Relaxed point defects in BeSiN2 (Pna21)

Each is one defect in a periodic cell, named by the atoms that it adds and removes. Nearby atoms may have rearranged, and its site needn't be the most stable one. Unless it was free, the lattice is the bulk crystal's, which may come from another functional.

Si in place of one N atom (Be32N63Si33, charge +2, atomic moments summing to 0.6 μB), loosely relaxed in r2SCAN:
128
Lattice="0 5.7413 -9.3458 0 -5.7413 -9.3458 -9.9414 5.7413 0" pbc="T T T"
Si -9.721 6.192 -17.335
N -6.943 4.966 -16.955
N -2.214 2.202 -16.908
N -4.586 3.572 -16.945
Si -5.401 2.157 -16.353
Si -2.966 0.742 -16.313
Be -7.829 3.562 -16.327
Be -0.647 -1.08 -16.154
N -2.887 0.707 -14.578
N -5.361 2.174 -14.604
N -0.412 2.169 -14.631
N -7.868 3.602 -14.576
N -2.912 3.612 -14.572
N -5.386 5.008 -14.572
N -7.848 6.425 -14.633
N -0.451 -0.775 -14.544
Si -2.094 -0.719 -13.978
Be -4.567 0.723 -14.005
Be -7.019 2.158 -14.032
Be -2.09 2.155 -13.999
Si -9.497 3.575 -14.008
Si -4.548 3.593 -14.01
Si -7.022 5.018 -14.01
Be -9.53 6.458 -14.049
N -6.998 2.162 -12.269
N -9.528 3.6 -12.273
N -4.552 3.588 -12.261
N -7.057 5.047 -12.266
N -2.07 5.059 -12.265
N -9.517 6.5 -12.254
N -9.54 9.327 -12.28
N -2.093 -0.691 -12.246
N -4.538 0.746 -12.24
N -2.057 2.151 -12.233
N -4.54 6.48 -12.234
N -7.033 7.88 -12.245
Si -0.464 -3.493 -11.72
Be -2.918 -2.13 -11.67
Be -5.352 -0.721 -11.687
Be -0.411 -0.685 -11.68
Si -7.758 0.727 -11.745
Si -2.902 0.734 -11.666
Si -5.359 2.172 -11.68
Si -0.42 2.167 -11.678
Be -7.848 3.605 -11.675
Be -2.885 3.598 -11.674
Be -5.375 5.031 -11.674
Si -7.875 6.465 -11.682
Be -9.472 0.749 -10.244
N -0.4 -3.537 -9.973
N -7.784 0.701 -9.996
N -2.906 -2.119 -9.912
N -5.364 -0.729 -9.929
N -0.419 -0.718 -9.912
N -2.864 0.725 -9.92
N -5.34 2.184 -9.937
N -0.389 2.226 -9.925
N -7.871 3.606 -9.908
N -2.869 3.637 -9.895
N -5.384 5.012 -9.902
N -7.85 6.444 -9.931
N -2.867 6.457 -9.92
N -5.363 7.916 -9.929
N -7.876 9.357 -9.898
N -0.322 5.173 -9.53
Si -6.984 -0.731 -9.357
Be -7.015 2.166 -9.353
Si -9.509 3.613 -9.352
Be -2.119 -3.557 -9.339
Si -4.543 -2.148 -9.344
Si -2.061 -0.704 -9.343
Be -4.542 0.729 -9.343
Be -2.063 2.165 -9.326
Si -4.535 3.6 -9.341
Si -7.025 5.025 -9.342
Si -2.105 5.055 -9.277
Be -9.518 6.461 -9.343
Be -4.577 6.468 -9.332
Be -7.031 7.88 -9.337
Si -9.47 9.305 -9.265
N -2.094 -0.694 -7.59
N -4.538 0.735 -7.572
N -7.003 2.126 -7.588
N -9.573 3.592 -7.604
N -4.573 3.568 -7.596
N -7.066 5.021 -7.593
N -9.517 6.443 -7.563
N -4.581 6.47 -7.564
N -7.04 7.859 -7.565
N -2.056 2.135 -7.547
N -2.172 5.027 -7.538
N -9.547 9.234 -7.528
Si -0.591 -3.475 -7.025
Be -2.966 -2.117 -7.003
Be -5.337 -0.741 -7.005
Be -0.419 -0.713 -7.017
Si -7.724 0.645 -7.035
Si -2.912 0.718 -7.005
Si -0.425 2.076 -6.973
Si -5.374 2.151 -7.008
Be -7.873 3.562 -7.019
Be -2.949 3.562 -6.974
Be -5.389 5.015 -7.007
Si -7.872 6.439 -7.008
N -2.881 0.705 -5.256
N -5.364 2.164 -5.26
N -7.875 3.588 -5.252
N -0.417 -0.735 -5.202
N -0.386 2.142 -5.221
N -2.914 3.601 -5.218
N -5.387 5.001 -5.24
N -7.852 6.43 -5.248
Si -2.082 -0.715 -4.687
Be -4.562 0.719 -4.664
Be -7.037 2.141 -4.681
Be -2.092 2.151 -4.666
Si -9.505 3.566 -4.701
Si -4.556 3.582 -4.666
Si -7.021 4.999 -4.697
Be -9.51 6.451 -4.719
N -7.041 5.022 -2.951
N -2.079 2.149 -2.906
N -4.575 3.572 -2.922
N -9.5 6.494 -2.751
Be -0.413 -0.717 -2.675
Si -2.91 0.731 -2.326
Si -5.392 2.156 -2.332
Be -7.856 3.587 -2.339

Si in place of one N atom (Be32N63Si33, charge +4, atomic moments summing to 0.5 μB), loosely relaxed in r2SCAN:
128
Lattice="0 5.7413 -9.3458 0 -5.7413 -9.3458 -9.9414 5.7413 0" pbc="T T T"
N -4.558 3.592 -16.958
N -6.983 5.005 -16.976
N -2.124 2.202 -16.942
Si -0.22 -0.413 -16.463
Si -2.941 0.793 -16.365
Si -5.377 2.177 -16.371
Be -7.767 3.583 -16.375
N -0.488 -0.822 -14.697
N -2.875 0.768 -14.622
N -5.351 2.193 -14.622
N -0.386 2.196 -14.574
N -7.84 3.631 -14.611
N -2.895 3.634 -14.589
N -5.372 5.031 -14.593
N -7.844 6.443 -14.596
Si -2.12 -0.587 -13.951
Be -4.574 0.758 -14.018
Be -7.002 2.157 -14.036
Be -2.082 2.211 -13.991
Si -9.413 3.587 -13.993
Si -4.536 3.61 -14.023
Si -6.988 5.034 -14.001
Be -9.431 6.616 -13.951
N -2.07 -0.649 -12.257
N -4.528 0.761 -12.255
N -7.016 2.164 -12.271
N -9.542 3.606 -12.292
N -4.558 3.595 -12.276
N -7.049 5.053 -12.272
N -2.073 5.068 -12.267
N -9.5 6.503 -12.257
N -4.54 6.498 -12.258
N -7.014 7.896 -12.262
N -9.531 9.343 -12.268
N -2.051 2.169 -12.238
Si -0.422 -3.55 -11.71
Be -2.899 -2.117 -11.674
Be -5.353 -0.694 -11.698
Be -0.389 -0.684 -11.67
Si -7.831 0.74 -11.735
Si -2.907 0.772 -11.654
Si -5.378 2.177 -11.698
Si -0.412 2.18 -11.691
Be -7.831 3.608 -11.674
Be -2.894 3.615 -11.698
Be -5.367 5.043 -11.69
Si -7.846 6.48 -11.686
N -0.385 -3.566 -9.958
N -7.838 0.706 -9.964
N -2.886 -2.099 -9.923
N -5.359 -0.707 -9.934
N -0.401 -0.732 -9.913
N -2.852 0.749 -9.914
N -5.362 2.182 -9.949
N -0.373 2.194 -9.932
N -7.867 3.61 -9.916
N -2.896 3.637 -9.896
N -5.386 5.031 -9.929
N -0.394 5.045 -9.892
N -7.833 6.455 -9.947
N -2.872 6.476 -9.941
N -5.345 7.936 -9.948
N -7.842 9.361 -9.937
Be -9.496 0.738 -9.793
Be -2.084 -3.548 -9.369
Si -4.529 -2.129 -9.362
Si -6.988 -0.713 -9.385
Si -2.045 -0.687 -9.351
Be -4.541 0.743 -9.354
Be -7.039 2.16 -9.366
Be -2.056 2.199 -9.382
Si -9.5 3.588 -9.355
Si -4.566 3.609 -9.391
Si -7.021 5.032 -9.361
Si -2.064 5.064 -9.411
Be -9.486 6.446 -9.395
Be -4.567 6.483 -9.364
Be -7.011 7.897 -9.368
Si -9.467 9.347 -9.426
N -2.064 -0.648 -7.598
N -4.518 0.765 -7.58
N -7.071 2.091 -7.585
N -9.546 3.505 -7.604
N -4.607 3.587 -7.634
N -7.051 5.021 -7.609
N -2.022 5.109 -7.617
N -9.467 6.445 -7.615
N -4.55 6.482 -7.588
N -7.017 7.876 -7.59
N -9.519 9.375 -7.641
N -2.011 2.231 -7.507
Be -3.026 3.645 -7.185
Si -0.316 2.096 -7.138
Si -0.537 -3.539 -6.959
Be -2.919 -2.088 -7.013
Be -5.326 -0.712 -7.017
Be -0.41 -0.731 -7.012
Si -7.797 0.627 -6.987
Si -2.895 0.748 -6.998
Si -5.405 2.15 -7.03
Be -7.868 3.569 -7.011
Be -5.394 5.039 -7.027
Si -7.826 6.446 -7.028
Be -1.454 3.445 -5.916
N -2.871 0.72 -5.252
N -5.352 2.188 -5.286
N -0.408 2.26 -5.341
N -5.373 5.029 -5.256
N -7.847 6.46 -5.279
N -0.411 -0.712 -5.245
N -7.864 3.619 -5.247
N -2.883 3.668 -5.246
Si -2.055 -0.708 -4.672
Be -4.563 0.732 -4.671
Be -7.02 2.187 -4.672
Si -9.49 3.63 -4.669
Si -4.572 3.607 -4.686
Si -7.015 5.038 -4.692
Be -9.499 6.436 -4.693
Be -2.142 2.047 -4.553
N -4.548 3.592 -2.952
N -2.061 2.156 -2.896
N -7.037 5.057 -2.949
N -9.503 6.515 -2.912
Be -0.405 -0.698 -2.406
Be -7.832 3.606 -2.362
Si -2.918 0.732 -2.338
Si -5.375 2.176 -2.347

Si in place of one N atom (Be32N63Si33, charge +6, atomic moments summing to 0.5 μB), loosely relaxed in r2SCAN:
128
Lattice="0 5.7413 -9.3458 0 -5.7413 -9.3458 -9.9414 5.7413 0" pbc="T T T"
N -2.079 2.144 -16.935
N -4.574 3.574 -16.932
N -7.068 5.023 -16.91
Be -0.544 -0.902 -16.292
Si -2.945 0.705 -16.345
Si -5.397 2.158 -16.345
Be -7.871 3.557 -16.33
N -0.432 -0.724 -14.572
N -2.88 0.717 -14.612
N -5.368 2.173 -14.598
N -0.378 2.175 -14.596
N -2.905 3.603 -14.584
N -5.389 5.014 -14.579
N -7.856 6.441 -14.568
N -7.882 3.612 -14.49
Si -2.108 -0.711 -14.022
Be -4.558 0.723 -14.016
Be -7.01 2.123 -14.042
Be -2.126 2.163 -13.983
Si -9.534 3.608 -14.029
Si -4.544 3.592 -14.023
Si -6.996 5.037 -13.995
Be -9.521 6.464 -13.987
N -2.118 -0.691 -12.283
N -4.544 0.719 -12.255
N -4.57 3.585 -12.276
N -7.064 5.037 -12.251
N -2.089 5.04 -12.265
N -9.519 6.506 -12.259
N -9.543 9.316 -12.274
N -7.001 2.109 -12.228
N -2.065 2.138 -12.237
N -4.566 6.468 -12.232
N -7.039 7.872 -12.221
N -9.534 3.544 -12.136
Be -7.742 3.547 -12.094
Si -0.471 -3.733 -11.77
Be -0.566 -0.477 -11.77
Be -2.921 -2.146 -11.674
Be -5.365 -0.729 -11.665
Si -7.86 0.703 -11.71
Si -2.925 0.731 -11.673
Si -5.328 2.148 -11.726
Si -0.433 2.18 -11.67
Be -2.897 3.591 -11.68
Be -5.373 5.02 -11.665
Si -7.879 6.469 -11.662
Si -9.539 3.76 -10.342
N -0.462 -0.637 -9.98
N -5.272 2.16 -9.972
N -0.269 -3.549 -9.919
N -2.897 -2.138 -9.9
N -5.398 -0.729 -9.891
N -2.885 0.7 -9.925
N -7.867 0.759 -9.886
N -0.393 2.161 -9.921
N -2.903 3.605 -9.903
N -0.451 4.947 -9.922
N -5.419 4.985 -9.893
N -7.876 6.401 -9.911
N -2.867 6.448 -9.921
N -5.374 7.908 -9.913
N -7.889 9.358 -9.886
N -7.952 3.537 -9.706
Be -6.772 2.074 -9.553
Be -9.605 0.514 -9.51
Be -4.521 0.694 -9.351
Be -2.14 -3.576 -9.33
Si -4.551 -2.159 -9.334
Si -7.011 -0.76 -9.308
Si -2.084 -0.712 -9.344
Be -2.076 2.148 -9.339
Si -4.523 3.603 -9.347
Si -2.089 5.01 -9.343
Si -7.018 5.053 -9.278
Be -9.533 6.488 -9.328
Be -4.571 6.471 -9.333
Be -7.036 7.89 -9.322
Si -9.522 9.294 -9.329
Si -8.664 2.255 -8.66
N -9.415 0.908 -7.681
N -2.069 -0.696 -7.593
N -4.565 0.729 -7.58
N -7.116 2.149 -7.599
N -2.071 2.138 -7.553
N -4.594 3.578 -7.599
N -2.088 5.048 -7.588
N -4.561 6.477 -7.57
N -9.554 9.317 -7.566
N -7.075 5.039 -7.547
N -9.533 6.477 -7.543
N -7.05 7.874 -7.546
Be -2.926 -2.127 -6.987
Be -5.355 -0.737 -6.987
Si -2.926 0.728 -6.997
Si -5.329 2.152 -7.002
Si -0.444 2.162 -6.98
Be -2.912 3.576 -6.99
Be -5.343 5.044 -6.971
Si -7.887 6.473 -6.964
Si -0.556 -3.674 -6.909
Be -0.569 -0.444 -6.893
Si -7.818 0.643 -6.905
Be -7.499 3.664 -6.785
N -0.426 -0.74 -5.252
N -2.885 0.702 -5.255
N -5.396 2.173 -5.274
N -0.393 2.18 -5.207
N -7.861 3.616 -5.202
N -2.92 3.603 -5.231
N -5.392 5.007 -5.221
N -7.854 6.442 -5.224
Si -2.087 -0.722 -4.66
Be -4.561 0.715 -4.656
Be -2.109 2.153 -4.674
Si -9.509 3.608 -4.66
Si -4.557 3.587 -4.653
Be -9.51 6.446 -4.678
Be -7.031 2.154 -4.613
Si -7.008 5.047 -4.621
N -2.081 2.123 -2.879
N -4.579 3.562 -2.91
N -7.052 5.033 -2.877
N -9.501 6.419 -2.894
Be -0.441 -0.782 -2.354
Si -2.939 0.694 -2.326
Si -5.395 2.149 -2.314
Be -7.868 3.579 -2.315

Si in place of one Be atom (Be31N64Si33, charge +2), loosely relaxed in r2SCAN:
128
Lattice="0 5.7413 -9.3458 0 -5.7413 -9.3458 -9.9414 5.7413 0" pbc="T T T"
N -9.506 6.496 -16.961
N -2.062 2.133 -16.927
N -4.578 3.573 -16.948
N -7.068 5.04 -16.95
Si -5.393 2.154 -16.356
Be -0.445 -0.767 -16.331
Si -2.917 0.72 -16.348
Be -7.862 3.58 -16.346
N -0.423 -0.731 -14.596
N -2.877 0.703 -14.61
N -5.365 2.171 -14.61
N -0.388 2.167 -14.615
N -7.877 3.608 -14.586
N -2.907 3.605 -14.586
N -5.392 5.007 -14.585
N -7.855 6.44 -14.611
Si -2.068 -0.717 -14.02
Be -4.56 0.72 -14.02
Be -7.036 2.155 -14.034
Be -2.085 2.152 -14.015
Si -9.514 3.594 -14.033
Si -4.548 3.589 -14.022
Si -7.027 5.019 -14.017
Be -9.531 6.458 -14.015
N -2.089 -0.7 -12.273
N -2.065 2.136 -12.25
N -9.546 3.578 -12.279
N -4.574 3.573 -12.272
N -7.063 5.04 -12.273
N -2.086 5.041 -12.273
N -9.52 6.478 -12.252
N -9.548 9.316 -12.274
N -4.55 0.735 -12.247
N -7.032 2.14 -12.245
N -4.549 6.477 -12.246
N -7.036 7.877 -12.248
Si -0.43 -3.573 -11.752
Si -7.863 0.719 -11.752
Be -2.905 -2.144 -11.689
Be -5.373 -0.72 -11.694
Be -0.418 -0.709 -11.694
Si -2.909 0.718 -11.688
Si -0.427 2.149 -11.696
Si -5.385 2.154 -11.69
Be -7.863 3.599 -11.689
Be -2.901 3.586 -11.695
Be -5.382 5.024 -11.686
Si -7.878 6.459 -11.687
N -0.37 -3.583 -9.944
N -2.905 -2.136 -9.91
N -5.392 -0.732 -9.915
N -0.43 -0.739 -9.918
N -7.875 0.683 -9.941
N -2.882 0.701 -9.937
N -5.373 2.169 -9.937
N -0.402 2.173 -9.943
N -7.874 3.608 -9.908
N -2.907 3.601 -9.914
N -5.39 5.005 -9.911
N -0.415 5.021 -9.894
N -7.854 6.442 -9.936
N -2.871 6.445 -9.937
N -5.365 7.912 -9.936
N -7.882 9.346 -9.913
Si -9.524 0.72 -9.369
Be -2.139 -3.578 -9.333
Si -4.547 -2.156 -9.349
Si -7.002 -0.763 -9.337
Si -2.07 -0.712 -9.345
Be -4.552 0.723 -9.344
Be -2.08 2.142 -9.342
Be -7.004 2.198 -9.335
Si -9.499 3.643 -9.338
Si -4.552 3.587 -9.349
Si -7.024 5.036 -9.347
Si -2.118 5.013 -9.335
Be -9.526 6.46 -9.346
Be -4.571 6.463 -9.344
Be -7.031 7.876 -9.344
Si -9.5 9.275 -9.333
N -2.091 -0.7 -7.599
N -4.55 0.736 -7.575
N -7.027 2.137 -7.579
N -2.065 2.134 -7.573
N -9.547 3.575 -7.604
N -4.574 3.572 -7.603
N -7.062 5.041 -7.6
N -2.089 5.045 -7.6
N -9.519 6.479 -7.576
N -4.547 6.479 -7.576
N -7.034 7.877 -7.574
N -9.552 9.311 -7.598
Si -0.448 -3.543 -6.99
Be -2.91 -2.139 -7.008
Be -5.365 -0.719 -7.002
Be -0.419 -0.703 -7.009
Si -7.828 0.723 -6.988
Si -2.911 0.718 -7.011
Si -0.431 2.143 -7.007
Si -5.38 2.156 -7.006
Be -7.857 3.599 -7.003
Be -2.904 3.58 -7.004
Be -5.38 5.023 -7.01
Si -7.877 6.46 -7.012
N -2.879 0.702 -5.264
N -5.365 2.172 -5.262
N -0.393 2.171 -5.26
N -7.85 6.441 -5.261
N -0.422 -0.738 -5.238
N -7.876 3.605 -5.24
N -2.906 3.608 -5.24
N -5.388 5.006 -5.241
Si -2.067 -0.718 -4.682
Be -4.558 0.72 -4.674
Be -7.037 2.157 -4.669
Be -2.083 2.154 -4.685
Si -9.512 3.591 -4.679
Si -4.546 3.59 -4.674
Si -7.024 5.019 -4.689
Be -9.529 6.455 -4.704
N -2.068 2.138 -2.9
N -4.576 3.573 -2.925
N -7.061 5.038 -2.932
N -9.521 6.475 -2.891
Be -0.426 -0.733 -2.409
Be -7.866 3.582 -2.35
Si -2.914 0.717 -2.348
Si -5.394 2.154 -2.342

Si in place of one Be atom (Be31N64Si33, charge +1, atomic moments summing to 0.4 μB), loosely relaxed in r2SCAN:
128
Lattice="0 5.7413 -9.3458 0 -5.7413 -9.3458 -9.9414 5.7413 0" pbc="T T T"
N -2.066 2.135 -16.924
N -4.578 3.574 -16.948
N -7.046 5.042 -16.92
N -9.52 6.505 -16.903
Si -2.917 0.72 -16.35
Si -5.394 2.156 -16.362
Be -0.436 -0.76 -16.319
Be -7.868 3.591 -16.34
N -0.425 -0.733 -14.578
N -2.876 0.702 -14.607
N -5.361 2.172 -14.616
N -0.396 2.174 -14.602
N -7.879 3.611 -14.581
N -2.909 3.605 -14.59
N -5.392 5.009 -14.58
N -7.854 6.443 -14.596
Si -2.068 -0.717 -14.013
Be -4.559 0.721 -14.021
Be -7.031 2.162 -14.043
Be -2.079 2.155 -14.008
Si -9.517 3.588 -14.022
Si -4.547 3.591 -14.025
Si -7.028 5.02 -14.012
Be -9.535 6.464 -14.002
N -2.091 -0.7 -12.268
N -7.019 2.156 -12.281
N -9.547 3.567 -12.266
N -4.572 3.575 -12.276
N -7.064 5.042 -12.269
N -2.101 5.044 -12.289
N -4.55 6.48 -12.251
N -7.03 7.872 -12.26
N -9.547 9.319 -12.279
N -4.546 0.737 -12.246
N -2.06 2.138 -12.24
N -9.523 6.484 -12.238
Si -7.848 0.735 -11.776
Si -0.417 -3.597 -11.714
Be -2.902 -2.147 -11.681
Be -5.385 -0.718 -11.675
Be -0.416 -0.715 -11.683
Si -2.906 0.72 -11.68
Si -5.384 2.157 -11.696
Si -0.42 2.165 -11.667
Be -7.861 3.598 -11.691
Be -2.903 3.587 -11.695
Be -5.382 5.024 -11.687
Si -7.879 6.463 -11.686
N -7.811 0.756 -10.009
N -0.504 5.01 -9.975
N -7.848 9.299 -9.96
N -0.334 -3.651 -9.917
N -2.91 -2.14 -9.907
N -0.427 -0.757 -9.913
N -5.43 -0.732 -9.9
N -2.878 0.7 -9.933
N -5.37 2.171 -9.945
N -0.38 2.213 -9.919
N -7.873 3.608 -9.911
N -2.924 3.598 -9.917
N -5.394 5.006 -9.913
N -7.852 6.439 -9.938
N -2.895 6.449 -9.94
N -5.363 7.91 -9.94
Si -4.565 -2.143 -9.352
Be -7.004 2.195 -9.355
Si -4.56 3.585 -9.351
Si -2.136 5.015 -9.35
Be -7.034 7.878 -9.36
Be -2.115 -3.595 -9.335
Si -7.098 -0.747 -9.326
Si -2.069 -0.719 -9.346
Si -9.429 0.548 -9.314
Be -4.572 0.71 -9.348
Be -2.061 2.155 -9.344
Si -9.502 3.6 -9.34
Si -7.03 5.032 -9.35
Be -9.526 6.481 -9.348
Be -4.573 6.469 -9.349
Si -9.46 9.387 -9.318
N -2.092 -0.698 -7.599
N -4.549 0.738 -7.576
N -7.032 2.131 -7.579
N -2.065 2.138 -7.574
N -9.549 3.575 -7.6
N -4.579 3.572 -7.604
N -7.063 5.041 -7.602
N -2.092 5.045 -7.607
N -9.52 6.48 -7.577
N -4.549 6.479 -7.578
N -7.035 7.88 -7.578
N -9.553 9.316 -7.575
Si -0.451 -3.541 -6.982
Be -2.913 -2.142 -7.013
Be -5.371 -0.718 -7.005
Be -0.417 -0.704 -7.014
Si -7.837 0.715 -6.976
Si -2.911 0.723 -7.016
Si -0.428 2.148 -7.01
Si -5.385 2.153 -7.01
Be -7.863 3.594 -7.008
Be -2.903 3.582 -7.007
Be -5.381 5.024 -7.014
Si -7.878 6.464 -7.019
N -2.881 0.706 -5.267
N -5.365 2.173 -5.265
N -0.396 2.169 -5.259
N -7.848 6.442 -5.269
N -0.424 -0.736 -5.244
N -7.878 3.605 -5.245
N -2.907 3.608 -5.236
N -5.387 5.006 -5.246
Si -2.07 -0.716 -4.691
Be -4.559 0.721 -4.676
Be -7.037 2.155 -4.669
Be -2.075 2.153 -4.679
Si -9.515 3.594 -4.676
Si -4.548 3.591 -4.674
Si -7.025 5.02 -4.697
Be -9.53 6.458 -4.701
N -2.058 2.135 -2.89
N -4.576 3.574 -2.925
N -7.055 5.042 -2.949
N -9.511 6.472 -2.912
Be -0.438 -0.731 -2.417
Be -7.859 3.579 -2.358
Si -2.916 0.719 -2.348
Si -5.394 2.154 -2.342
